Relaxed crystal structures

ZnGeO3 (Pnma), relaxed in HSE06:
{"group": "Pnma", "cell": {"a": 5.07, "b": 7.306, "c": 4.99}, "sites": [["Zn", "4c", 0.0385, 0.25, 0.4955], ["Ge", "4a", 0, 0, 0], ["O", "4c", 0.4431, 0.25, 0.6127], ["O", "8d", 0.1915, 0.56, 0.6856]]}

SmAlGe2O7 (P21/c), relaxed in HSE06:
{"group": "P2_1/c", "cell": {"a": 7.217, "b": 6.507, "c": 12.686, "beta": 117.77}, "sites": [["Sm", "4e", 0.2393, 0.1472, 0.4723], ["Al", "4e", 0.2119, 0.1006, 0.729], ["Ge", "4e", 0.2112, 0.6577, 0.4516], ["Ge", "4e", 0.3038, 0.5887, 0.7211], ["O", "4e", 0.0085, 0.6593, 0.9163], ["O", "4e", 0.1598, 0.684, 0.1886], ["O", "4e", 0.2047, 0.0519, 0.8656], ["O", "4e", 0.2242, 0.1176, 0.2775], ["O", "4e", 0.251, -0.0021, 0.0746], ["O", "4e", 0.4082, 0.6739, 0.9758], ["O", "4e", 0.4252, 0.1193, 0.6947]]}
